Relaxed structures: amorphous SiO2/HfO2 with an oxide layer of 50% Nb and 50% Pa

Each slab has the added oxide between SiO2 below and HfO2 above. Learned potentials melted, quenched and relaxed it. DFT then relaxed only its middle, for up to 12 steps.

A slab (Hf24Nb4O116Pa4Si24), relaxed in r2SCAN:
172
Lattice="10.5 0 0 0 10.5 0 0 0 30" pbc="T T F"
O 3.78 10.468 5.277
O 1.109 0.936 5.355
O 6.567 9.819 5.535
O 9.047 0.356 5.566
O 8.426 7.992 5.694
Si 2.573 0.771 6.036
Si 8.095 9.594 6.068
Si 10.237 1.318 6.19
O 10.096 2.97 6.201
O 6.473 6.124 6.192
Si 5.128 10.182 6.201
O 3.135 2.263 6.375
O 8.878 5.301 6.439
Si 7.968 6.648 6.55
O 5.051 3.951 6.72
O 5.435 1.147 6.883
O 4.681 8.892 7.086
Si 4.541 2.48 7.171
Si 9.962 4.317 7.163
Si 5.628 5.337 7.343
O 0.673 5.413 7.442
O 2.347 10.496 7.472
O 10.433 0.871 7.745
O 8.275 9.634 7.68
O 2.32 7.533 7.861
O 4.578 6.407 7.951
O 7.896 7.128 8.119
Si 3.906 7.888 8.1
Si 0.96 6.769 8.336
O 10.276 7.886 8.324
O 6.603 4.826 8.542
Si 1.273 0.52 8.576
O 9.624 3.639 8.61
Si 8.754 8.41 8.632
O 4.354 2.448 8.777
O 1.846 1.889 9.276
O 4.078 8.578 9.517
Si 3.139 2.688 9.816
O 1.077 9.969 9.778
O 1.184 6.304 9.886
Si 9.239 3.375 10.138
O 2.804 4.255 10.085
O 8.05 8.665 10.089
Si 6.861 4.991 10.152
O 8.148 2.173 10.297
O 8.422 4.725 10.517
O 6.641 6.48 10.739
O 5.863 3.922 10.891
Si 2.27 5.58 10.856
Si 3.978 8.199 11.076
O 3.823 2.098 11.159
O 10.421 2.922 11.189
O 3.483 6.633 11.193
Si 7.028 7.982 11.212
Si 1.321 9.795 11.387
O 5.508 8.529 11.59
Si 5.203 2.703 11.746
O 2.787 9.146 11.682
Si 7.85 1.885 11.879
O 0.081 8.878 11.873
O 6.285 1.494 11.98
O 1.205 0.741 12.12
O 1.511 5.123 12.232
O 9.081 0.941 12.392
Si 0.018 1.803 12.427
O 7.953 8.224 12.539
O 8.085 3.222 12.802
O 9.902 6.622 12.912
Si 9.536 8.207 12.909
O 4.747 3.315 13.169
Si 0.79 5.964 13.424
O 1.862 7.124 13.784
O 0.203 2.479 13.893
O 4.585 6.134 14.331
O 9.802 8.855 14.392
Pa 8.724 3.683 14.783
O 0.288 5.172 14.782
O 4.138 8.876 14.878
Pa 5.058 4.048 15.037
O 7.241 5.48 14.953
Nb 3.239 7.098 15.116
O 6.88 2.881 15.204
O 1.289 0.065 15.91
O 3.261 2.931 15.978
O 2.678 5.504 15.993
O 6.816 8.23 16.05
Nb 10.468 9.216 16.146
Pa 1.289 2.162 16.258
O 9.684 2.516 16.277
O 1.376 7.775 16.327
Nb 7.678 6.576 16.431
Nb 5.116 9.103 16.444
O 8.93 4.837 16.773
Hf 0.763 5.89 16.799
O 9.394 7.377 16.765
O 9.233 10.353 16.827
O 4.593 0.294 16.875
O 5.325 4.43 16.965
O 4.121 7.528 16.952
O 1.037 3.928 17.414
O 7.275 6.401 18.225
O 2.558 1.93 18.328
Pa 3.694 3.957 18.339
O 8.003 2.1 18.525
Hf 9.35 3.646 18.479
O 2.277 5.993 18.451
O 0.036 1.882 18.571
O 0.005 9.06 18.607
O 5.248 9.079 18.605
O 10.212 5.779 18.715
O 2.725 9.245 18.707
O 7.934 9.157 18.743
O 5.074 2.248 18.777
Hf 3.952 0.421 18.922
Hf 9.067 0.37 18.912
O 4.773 5.688 18.992
Hf 3.772 7.489 19.055
Hf 9.083 7.53 19.082
O 7.742 4.176 19.78
Hf 6.599 2.324 20.103
O 2.445 3.917 20.112
Hf 1.302 2.121 20.154
Hf 1.183 5.687 20.181
Hf 6.425 5.686 20.189
Hf 1.322 9.218 20.19
Hf 6.544 9.192 20.227
O 2.458 0.494 20.445
O 7.636 0.495 20.402
O 10.414 3.833 20.452
O 2.374 7.417 20.52
O 7.685 7.357 20.53
O 5.144 0.346 20.588
O 10.386 0.37 20.601
O 5.337 3.929 20.707
O 10.391 7.446 20.653
O 5.136 7.527 20.651
O 1.064 2.176 22.293
O 6.317 2.176 22.298
O 1.067 5.672 22.291
O 6.316 5.678 22.299
O 1.066 9.173 22.293
O 6.32 9.173 22.297
O 3.792 2.179 22.495
O 9.037 2.177 22.486
O 3.79 5.68 22.493
O 9.04 5.68 22.486
O 3.789 9.181 22.494
O 9.041 9.177 22.487
Hf 4.905 0.429 22.786
Hf 10.155 0.429 22.774
Hf 4.906 3.93 22.783
Hf 10.154 3.928 22.772
Hf 4.904 7.431 22.785
Hf 10.156 7.428 22.773
Hf 2.318 2.178 23.879
Hf 7.571 2.176 23.88
Hf 2.318 5.676 23.879
Hf 7.573 5.678 23.88
Hf 2.316 9.177 23.88
Hf 7.574 9.175 23.88
O 1.025 0.427 24.248
O 1.024 3.928 24.247
O 1.024 7.428 24.248
O 3.465 0.429 24.31
O 6.279 0.427 24.255
O 8.721 0.427 24.302
O 3.466 3.928 24.307
O 6.278 3.93 24.256
O 8.719 3.928 24.299
O 3.464 7.428 24.308
O 6.278 7.433 24.255
O 8.721 7.426 24.303

A slab (Hf24Nb4O116Pa4Si24), relaxed in r2SCAN:
172
Lattice="10.5 0 0 0 10.5 0 0 0 30" pbc="T T F"
O 0.8 4.905 5.349
O 2.121 7.28 5.333
O 3.674 9.359 5.638
O 4.831 1.484 5.743
O 0.813 2.128 5.695
O 10.127 7.461 5.704
O 3.021 3.514 5.81
Si 0.868 6.426 5.917
O 6.137 9.443 5.974
Si 1.425 3.586 6.098
O 0.05 10.174 6.107
Si 4.831 10.38 6.217
Si 3.241 7.932 6.305
Si 4.372 2.923 6.498
O 5.405 4.219 6.483
O 4.287 6.705 6.49
O 6.742 6.724 6.726
Si 9.913 8.779 6.658
Si 0.687 0.964 6.845
O 8.355 8.876 6.888
Si 6.857 8.357 6.97
Si 5.452 5.758 7.096
O 1.055 6.288 7.536
O 2.126 0.716 7.587
O 1.073 3.748 7.673
O 2.691 8.242 7.823
O 4.603 10.493 7.809
O 4.023 2.496 8.042
O 10.264 1.556 8.068
O 0.096 8.623 8.12
Si 3.498 0.993 8.439
Si 1.317 7.613 8.426
O 6.269 8.581 8.456
O 5.309 5.519 8.703
Si 0.381 2.865 8.827
O 9.504 3.578 9.33
O 7.16 4.47 9.872
O 1.618 6.966 9.851
O 3.405 0.701 10.015
O 7.619 1.79 10.117
Si 6.024 5.57 10.134
Si 6.307 8.588 10.053
O 1.318 2.819 10.177
Si 8.192 3.315 10.2
O 6.625 7.049 10.482
O 4.873 9.059 10.643
O 7.455 9.63 10.561
O 2.266 9.073 11.056
Si 3.606 9.975 11.061
Si 7.51 0.604 11.232
Si 1.956 7.519 11.318
O 5.062 5.146 11.361
Si 1.373 3.097 11.808
O 8.546 3.555 11.757
O 6.138 0.744 12.093
O 3.162 6.768 12.099
O 0.556 7.275 12.093
O 0.837 4.617 12.164
O 8.705 0.758 12.294
O 0.417 1.959 12.469
O 2.779 2.963 12.566
O 3.654 10.483 12.584
Si 4.446 5.914 12.664
Si 0.399 5.948 12.997
Si 8.45 4.219 13.18
O 5.614 6.887 13.266
Si 9.647 1.548 13.355
O 9.313 5.619 13.357
Si 5.853 0.766 13.673
O 7.051 4.705 13.769
O 4.004 4.902 13.868
O 9.22 3.054 14.075
O 4.655 1.773 14.179
O 7.088 1.539 14.403
O 1.101 6.326 14.383
O 8.002 8.255 14.376
Nb 3.216 0.009 14.459
Nb 3.124 3.288 14.517
Nb 7.101 6.63 14.518
O 2.245 8.959 14.54
O 5.432 9.886 14.507
O 9.806 0.546 14.603
O 2.147 1.425 14.729
O 1.557 3.918 15.202
O 5.922 6.893 15.912
Hf 1.548 7.59 15.899
Pa 8.704 9.768 15.909
Nb 6.139 2.41 15.977
O 8.293 5.965 16.012
Pa 9.917 4.329 16.143
O 4.196 2.966 16.209
O 10.476 8.816 16.201
O 7.266 3.672 16.398
O 3.808 10.416 16.392
Hf 5.114 8.788 16.53
O 3.48 7.456 16.619
O 7.11 0.911 16.766
O 10.285 2.527 16.807
O 0.409 6.074 16.787
O 7.171 8.742 16.907
Pa 7.223 6.48 18.065
O 5.61 2.385 18.191
Pa 3.629 1.21 18.281
O 1.934 2.46 18.298
O 9.196 4.887 18.291
O 5.359 5.241 18.29
O 5.303 7.736 18.313
O 9.052 10.289 18.268
O 9.05 7.519 18.401
O 1.782 7.729 18.355
O 5.398 10.238 18.373
O 1.795 10.459 18.37
O 2 5.187 18.541
Hf 3.587 6.534 18.609
Hf 0.161 1.337 18.666
O 8.825 2.227 18.715
Hf 7.187 1.157 18.822
Hf 0.238 6.427 18.841
Hf 2.015 3.798 19.946
Hf 5.464 3.907 19.864
O 7.151 7.913 19.917
Hf 8.945 9.015 19.907
Hf 1.864 9.132 19.927
O 3.775 2.691 19.976
Hf 8.88 3.769 19.995
Hf 5.384 9.01 19.989
O 3.601 7.918 20.123
O 0.254 2.709 20.151
O 7.249 5.213 20.174
O 7.039 2.677 20.277
O 0.171 7.945 20.283
O 3.648 10.472 20.298
O 0.151 5.187 20.435
O 3.759 5.243 20.367
O 7.195 10.385 20.392
O 0.133 10.497 20.361
O 1.93 4.089 22.034
O 5.427 4.091 22.036
O 8.929 4.085 22.038
O 1.929 9.337 22.05
O 8.928 9.334 22.049
O 5.427 9.338 22.05
O 1.929 1.363 22.237
O 5.432 1.363 22.239
O 8.93 1.358 22.242
O 1.929 6.615 22.235
O 5.434 6.615 22.24
O 8.931 6.613 22.235
Hf 0.181 0.249 22.533
Hf 7.178 0.248 22.535
Hf 3.68 0.25 22.533
Hf 0.18 5.5 22.52
Hf 3.68 5.503 22.52
Hf 7.182 5.501 22.523
Hf 1.931 2.839 23.619
Hf 5.43 2.839 23.62
Hf 8.931 2.834 23.622
Hf 1.93 8.082 23.629
Hf 5.432 8.084 23.631
Hf 8.931 8.081 23.629
O 0.183 4.129 23.991
O 3.676 4.131 23.991
O 7.176 4.128 23.993
O 3.68 6.936 24.049
O 0.18 9.376 24.005
O 3.679 9.376 24.005
O 7.175 9.375 24.007
O 0.18 1.691 24.052
O 3.68 1.692 24.05
O 7.18 1.69 24.055
O 0.179 6.935 24.051
O 7.185 6.935 24.053

A slab (Hf24Nb4O116Pa4Si24), relaxed in r2SCAN:
172
Lattice="10.5 0 0 0 10.5 0 0 0 30" pbc="T T F"
O 8.537 1.519 5.394
O 7.627 9.33 5.431
O 7.318 6.586 5.496
O 9.685 7.836 5.626
O 0.241 3.421 5.737
O 8.149 4.062 5.669
O 1.026 5.926 5.9
O 5.529 4.662 6.041
Si 7.677 0.293 6.125
Si 9.214 2.897 6.053
Si 8.112 7.9 6.061
Si 7.079 5.138 6.231
O 2.837 4.144 6.288
Si 1.261 4.443 6.538
Si 0.442 7.311 6.479
O 6.146 0.677 6.558
O 1.574 8.473 6.745
Si 4.309 4.074 6.967
O 4.557 2.524 7.279
O 8.451 0.153 7.543
O 9.367 2.627 7.651
O 7.882 7.853 7.682
O 7.405 5.312 7.822
Si 5.653 1.527 7.878
O 10.353 6.924 7.93
O 3.285 7.091 8.043
Si 2.449 8.462 8.129
O 0.984 4.418 8.158
Si 8.473 1.536 8.411
O 4.376 4.827 8.401
O 7.002 2.208 8.481
O 3.362 9.729 8.476
Si 7.291 6.694 8.671
O 5.745 7.101 8.819
Si 0.248 5.63 8.966
Si 4.351 6.326 8.977
O 5.171 0.717 9.2
O 1.506 8.493 9.469
Si 3.706 0.258 9.665
O 9.05 1.167 9.867
O 9.582 4.915 9.863
O 2.857 1.615 9.961
O 1.339 6.045 10.066
O 7.907 6.986 10.109
O 3.865 6.31 10.53
O 0.752 0.037 10.847
O 2.802 3.961 10.884
Si 1.775 9.272 10.86
O 3.324 9.83 10.943
Si 9.657 0.2 10.997
Si 2.524 5.527 10.998
O 9.084 9.194 10.956
Si 2.696 2.437 11.354
Si 8.536 7.73 11.407
Si 9.267 5.032 11.471
O 7.696 4.753 11.795
O 9.628 6.588 11.871
O 1.354 2.222 12.244
O 1.567 8.455 12.218
O 9.374 1.015 12.417
O 3.834 2.036 12.438
O 9.954 3.898 12.44
O 2.047 5.809 12.517
O 7.519 8.031 12.612
Nb 10.368 2.258 13.417
Si 7.304 4.654 13.376
O 5.865 5.408 13.501
O 7.231 3.075 13.785
O 6.997 0.396 13.99
Si 3.625 1.494 13.964
O 9.897 8.849 14.023
O 3.348 10.413 14.009
Pa 1.587 9.128 14.225
O 0.798 0.612 14.261
O 8.375 5.473 14.286
Nb 2.069 5.766 14.363
O 3.402 7.282 14.536
Pa 7.911 8.982 14.495
Si 6.596 1.819 14.622
O 4.97 2.023 14.722
O 3.543 4.697 14.668
O 2.549 2.289 14.94
O 0.704 4.618 14.852
Nb 5.092 6.357 14.931
O 6.123 7.873 15.07
O 9.934 2.279 15.351
O 1.074 7.127 15.499
Pa 9.606 5.616 16.087
O 6.964 1.892 16.166
Hf 1.208 1.249 16.285
O 5.396 5.246 16.341
O 8.612 7.542 16.251
O 1.535 9.681 16.295
O 8.386 10.068 16.436
Pa 3.705 3.557 16.616
O 8.353 4.183 16.631
Hf 8.543 2.284 17.243
O 3.21 1.198 17.314
O 1.605 3.093 17.309
O 2.91 5.403 17.288
O 3.71 8.145 17.444
Hf 1.631 7.957 17.59
O 6.472 8.473 17.773
Nb 8.393 8.787 17.815
O 10.426 1.116 17.915
O 0.195 6.263 17.858
O 10.287 8.746 18.236
Si 4.997 8.279 18.374
O 9.608 3.495 18.641
O 4.309 3.551 18.599
O 7.176 2.636 18.738
O 1.907 9.588 19.013
Hf 3.308 0.475 19.115
Hf 0.901 2.91 19.22
O 8.413 7.026 19.175
O 8.316 10.193 19.22
Hf 3.247 5.559 19.29
O 5.087 6.943 19.336
O 4.899 9.624 19.344
O 1.96 7.103 19.472
Hf 0.08 10.293 19.802
O 1.698 4.541 19.892
Hf 10.406 6.668 19.928
O 1.795 1.332 20.046
Hf 5.601 3.186 20.182
Hf 8.506 3.229 20.296
Hf 6.845 6.698 20.414
Hf 6.603 10.433 20.422
O 4.617 1.387 20.523
O 7.025 4.658 20.459
O 9.831 1.64 20.599
O 10.063 8.524 20.745
O 4.433 4.834 20.756
O 9.597 5.023 20.763
O 6.963 8.57 20.912
O 7.161 1.757 20.973
O 5.749 3.247 22.334
O 5.747 6.751 22.337
O 5.747 10.258 22.332
O 0.502 3.242 22.355
O 0.5 6.747 22.358
O 0.501 10.249 22.356
O 3.22 3.249 22.538
O 8.474 3.244 22.542
O 8.475 6.747 22.545
O 3.218 6.751 22.534
O 8.474 10.246 22.54
O 3.218 10.25 22.536
Hf 4.337 1.5 22.817
Hf 9.592 1.496 22.837
Hf 4.336 5 22.818
Hf 9.589 4.995 22.839
Hf 4.335 8.502 22.815
Hf 9.59 8.498 22.839
Hf 1.756 3.246 23.937
Hf 6.997 3.245 23.923
Hf 1.757 6.748 23.937
Hf 6.998 6.748 23.924
Hf 1.756 10.248 23.938
Hf 6.998 10.249 23.921
O 0.461 1.5 24.314
O 5.705 1.504 24.293
O 0.46 4.997 24.314
O 5.704 5.002 24.291
O 0.461 8.499 24.314
O 5.705 8.507 24.287
O 2.906 1.497 24.354
O 8.147 1.494 24.356
O 2.904 5 24.352
O 8.144 4.995 24.355
O 2.905 8.498 24.353
O 8.145 8.498 24.357

A slab (Hf24Nb4O116Pa4Si24), relaxed in r2SCAN:
172
Lattice="10.5 0 0 0 10.5 0 0 0 30" pbc="T T F"
O 0.289 7.352 5.396
O 8.168 8.371 5.395
O 5.524 9.154 5.526
O 7.539 0.433 5.555
O 8.546 5.795 5.604
O 2.95 8.216 5.601
O 7.878 3.098 5.93
Si 9.219 7.242 5.929
Si 7.068 9.426 5.996
O 3.415 0.221 6.257
O 9.895 1.526 6.323
O 10.325 4.081 6.301
Si 1.636 7.568 6.322
Si 4.06 9.236 6.256
Si 8.265 1.59 6.432
O 1.94 2.366 6.45
Si 8.732 4.411 6.423
Si 0.412 2.685 6.866
O 2.099 6.208 7.095
Si 2.875 1.327 7.301
O 9.375 7.399 7.546
O 1.203 8.597 7.512
O 7.112 9.356 7.628
O 4.313 8.902 7.807
O 4.19 2.051 7.946
O 7.849 1.303 8.01
O 8.316 4.594 7.967
Si 10.303 8.498 8.31
O 9.588 9.929 8.26
O 1.874 0.763 8.491
O 0.317 2.795 8.495
O 5.764 4.244 8.496
O 3.12 4.274 8.521
Si 2.657 5.803 8.57
Si 8.041 10.284 8.596
Si 4.426 3.384 8.849
O 3.954 6.67 9.026
Si 7.236 4.476 9.133
Si 4.367 8.209 9.258
Si 0.93 1.688 9.488
O 1.55 6.033 9.73
O 7.535 5.858 9.92
O 0.004 8.151 9.85
O 5.784 8.229 10.031
O 7.68 9.979 10.139
O 7.482 3.319 10.246
O 3.293 8.969 10.196
O 4.568 2.996 10.4
O 10.212 1.12 10.45
O 1.946 2.353 10.552
Si 0.717 6.995 10.725
Si 6.962 8.783 10.995
Si 8.386 6.134 11.276
O 10.016 6.094 11.337
O 8.001 7.67 11.542
O 4.993 0.728 11.7
Si 2.657 9.086 11.676
O 2.047 0.075 11.835
Si 4.764 2.328 11.842
O 1.627 7.818 11.813
Si 7.509 3.423 11.872
Si 9.833 1.341 12.04
Si 2.054 1.701 12.035
O 8.616 2.355 12.334
O 7.904 4.949 12.298
O 6.414 9.284 12.417
O 6.06 3.039 12.509
O 3.367 2.376 12.695
O 0.649 1.981 12.788
O 3.827 9.043 12.82
O 9.46 10.438 12.769
Si 5.101 10.08 12.854
O 2.238 4.855 14.09
O 5.27 0.2 14.326
O 0.929 9.294 14.39
Nb 9.672 9.991 14.62
O 7.727 9.953 14.957
O 9.918 1.095 15.473
O 3.726 2.534 15.827
O 7.113 6.505 15.773
O 9.475 8.342 15.802
O 6.756 2.128 15.92
Pa 2.606 4.774 15.875
O 3.82 6.981 15.97
Pa 2.124 8.457 15.967
O 3.299 10.116 15.989
Nb 6.249 10.476 15.961
O 4.868 4.758 16.054
O 1.011 6.563 16.143
O 8.942 4.282 16.339
Pa 9.155 6.525 16.705
O 5.676 8.863 16.741
Nb 5.575 6.447 16.779
Pa 8.7 2.326 16.901
Hf 2.67 1.344 16.984
O 1.402 3.113 17.024
Hf 5.315 3.03 17.108
O 1.179 10.065 17.167
O 7.845 0.264 17.42
O 5.14 0.746 17.565
O 6.181 4.865 18.052
O 7.815 7.383 18.175
O 2.647 5.402 18.302
O 2.795 8.329 18.337
O 3.65 2.716 18.369
O 6.871 2.546 18.516
O 10.108 5.63 18.538
O 5.116 7.184 18.517
O 10.22 8.27 18.55
Hf 4.614 9.416 18.617
O 9.759 3.002 18.661
O 10.068 0.31 18.812
Hf 1.069 4.201 18.841
Hf 8.495 9.397 18.823
O 2.88 0.326 18.853
Nb 1.224 9.561 19.104
O 6.505 9.447 19.4
Hf 6.644 4.175 19.947
Hf 3.17 6.757 19.919
Hf 6.578 1.212 20.128
O 1.398 2.683 20.147
Hf 9.915 1.731 20.246
Hf 3.364 1.882 20.208
Hf 10.047 6.872 20.154
Hf 6.465 7.398 20.234
O 1.378 7.968 20.31
O 4.732 0.33 20.537
O 5.176 2.811 20.492
O 8.014 5.569 20.543
O 8.435 8.112 20.526
O 4.513 8.219 20.486
O 8.348 0.24 20.572
O 8.041 2.731 20.636
O 1.258 5.437 20.579
O 5.026 5.567 20.574
O 1.144 0.156 20.672
O 3.035 1.409 22.269
O 6.531 1.406 22.267
O 10.034 1.403 22.267
O 3.027 6.657 22.263
O 6.534 6.654 22.265
O 10.036 6.654 22.265
O 3.032 4.13 22.458
O 6.534 4.129 22.459
O 10.034 4.126 22.454
O 3.034 9.383 22.46
O 6.533 9.379 22.457
O 10.034 9.378 22.456
Hf 1.282 5.248 22.747
Hf 4.783 5.246 22.746
Hf 8.285 5.245 22.747
Hf 8.284 10.496 22.749
Hf 4.784 -0.001 22.751
Hf 1.284 10.499 22.75
Hf 10.034 2.662 23.849
Hf 3.032 7.911 23.847
Hf 6.533 7.911 23.847
Hf 10.034 7.91 23.848
Hf 3.033 2.663 23.851
Hf 6.533 2.661 23.85
O 1.284 1.371 24.223
O 4.784 1.372 24.224
O 8.283 1.37 24.219
O 1.283 6.62 24.221
O 4.779 6.621 24.214
O 8.285 6.62 24.217
O 1.281 3.813 24.276
O 4.783 3.813 24.276
O 8.285 3.812 24.277
O 1.282 9.062 24.277
O 4.784 9.061 24.276
O 8.283 9.061 24.276

A slab (Hf24Nb4O116Pa4Si24), relaxed in r2SCAN:
172
Lattice="10.5 0 0 0 10.5 0 0 0 30" pbc="T T F"
O 8.62 4.161 5.362
O 0.747 5.16 5.52
O 5.714 4.137 5.554
O 2.702 7.331 5.647
O 5.277 7.773 5.833
O 3.892 2.138 5.982
Si 7.195 4.681 6.032
O 7.341 6.293 5.971
Si 10.064 4.243 6.181
Si 2.022 5.938 6.237
O 3.81 9.864 6.159
O 3.202 4.806 6.27
Si 4.367 3.67 6.404
Si 3.845 8.242 6.401
O 0.061 2.708 6.53
O 7.486 8.92 6.62
Si 6.628 7.547 6.687
O 9.301 0.423 6.8
Si 3.911 0.792 6.94
O 9.757 8.275 7.533
Si 8.727 9.537 7.451
O 7.202 4.192 7.57
O 9.688 4.899 7.633
O 1.394 6.51 7.619
Si 9.943 1.676 7.655
O 5.21 1.019 7.936
O 2.667 0.768 7.95
O 4.679 3.568 7.994
O 3.847 7.892 8.005
O 6.277 7.185 8.254
Si 0.535 7.675 8.339
Si 8.517 4.153 8.49
O 8.979 2.593 8.606
O 1.433 8.998 8.583
O 0.371 0.977 8.786
Si 5.148 2.332 8.922
O 8.257 10.079 8.901
Si 1.675 0.043 8.987
Si 4.896 7.31 9.112
O 0.005 6.969 9.685
O 8.415 5.128 9.754
O 6.471 2.635 9.942
O 4.355 5.974 9.857
O 3.937 2.16 9.995
O 8.073 7.686 10.22
O 4.802 8.464 10.223
Si 8.106 9.301 10.339
Si 9.128 6.47 10.359
O 2.202 0.168 10.483
O 6.728 9.806 10.986
Si 3.294 1.185 11.099
O 2.64 4.514 11.305
Si 3.761 5.669 11.346
O 9.247 9.652 11.441
Si 7.176 2.619 11.462
Si 5.26 9.386 11.456
O 4.452 0.257 11.685
O 8.21 1.423 11.664
O 0.239 3.636 11.877
O 9.493 6.061 11.868
O 8.056 3.914 12.053
O 3.11 6.948 12.088
O 2.522 2.066 12.227
Si 1.809 3.551 12.311
O 5.021 5.22 12.273
Si 9.517 4.559 12.488
Si 8.703 0.18 12.597
O 6.031 2.64 12.614
O 5.039 8.562 12.829
Si 3.672 7.816 13.348
O 7.507 10.046 13.492
O 9.917 0.591 13.593
Nb 5.889 4.277 13.65
O 1.974 3.864 13.889
O 2.506 8.792 13.874
O 9.83 4.762 14.049
O 7.133 5.38 14.43
O 4.211 6.832 14.544
O 4.784 0.55 14.578
O 4.78 3.599 14.901
Nb 6.426 10.369 15.124
O 7.822 1.377 15.214
O 1.417 0.42 15.336
Pa 3.216 1.9 15.304
O 1.201 6.866 15.25
Nb 9.645 1.218 15.429
O 9.369 8.146 15.476
Pa 0.801 4.733 15.644
O 6.443 8.496 15.634
Pa 1.191 8.845 15.602
O 10.195 2.88 15.937
Pa 7.929 6.901 16
O 2.258 3.268 16.35
Nb 4.222 6.964 16.464
O 3.192 8.524 16.545
O 9.777 0.007 16.796
O 9.637 5.589 16.763
O 2.947 5.71 16.832
O 6.038 6.068 16.806
O 6.209 0.379 16.88
O 3.525 1.118 17.135
O 8.019 6.894 18.375
O 4.44 7.036 18.515
O 1.101 9.464 18.483
O 0.968 1.504 18.626
O 8.134 1.549 18.627
O 0.993 4.33 18.6
O 1.006 6.808 18.598
O 4.53 4.445 18.726
O 7.953 4.392 18.707
O 8.069 9.511 18.686
Hf 2.68 0.297 18.771
Hf 6.475 0.26 18.828
O 4.565 9.845 18.844
Hf 9.789 0.358 18.919
Hf 6.272 5.622 18.898
Hf 9.768 5.607 18.892
Hf 2.698 5.639 18.962
O 2.972 1.856 20.047
O 6.069 1.888 19.98
Hf 1.008 2.929 20.093
Hf 8.032 2.957 20.115
Hf 1.026 8.2 20.127
Hf 4.521 3.132 20.228
Hf 8.024 8.182 20.166
Hf 4.508 8.334 20.172
O 6.26 7.077 20.295
O 9.784 1.832 20.434
O 2.793 7.084 20.401
O 9.724 7.05 20.35
O 2.708 4.35 20.613
O 9.778 4.327 20.556
O 6.283 4.361 20.645
O 2.7 9.606 20.592
O 6.345 9.584 20.639
O 9.846 9.587 20.577
O 1.022 3.192 22.274
O 4.52 3.197 22.272
O 8.029 3.192 22.274
O 1.025 8.441 22.282
O 4.524 8.446 22.28
O 8.033 8.441 22.283
O 1.021 0.469 22.477
O 4.522 0.471 22.472
O 8.025 0.468 22.476
O 1.023 5.72 22.475
O 4.525 5.724 22.467
O 8.025 5.721 22.472
Hf 2.774 4.609 22.756
Hf 6.274 4.611 22.755
Hf 9.774 4.607 22.76
Hf 2.771 9.858 22.765
Hf 6.272 9.859 22.764
Hf 9.774 9.856 22.768
Hf 1.021 1.947 23.862
Hf 4.521 1.947 23.856
Hf 8.023 1.944 23.86
Hf 1.025 7.192 23.867
Hf 4.526 7.194 23.862
Hf 8.027 7.191 23.866
O 2.771 3.242 24.231
O 6.27 3.241 24.226
O 9.772 3.24 24.236
O 2.773 8.49 24.238
O 6.276 8.489 24.236
O 9.777 8.488 24.245
O 2.772 0.801 24.287
O 6.27 0.801 24.285
O 9.771 0.799 24.29
O 2.778 6.047 24.284
O 6.274 6.048 24.283
O 9.773 6.046 24.288
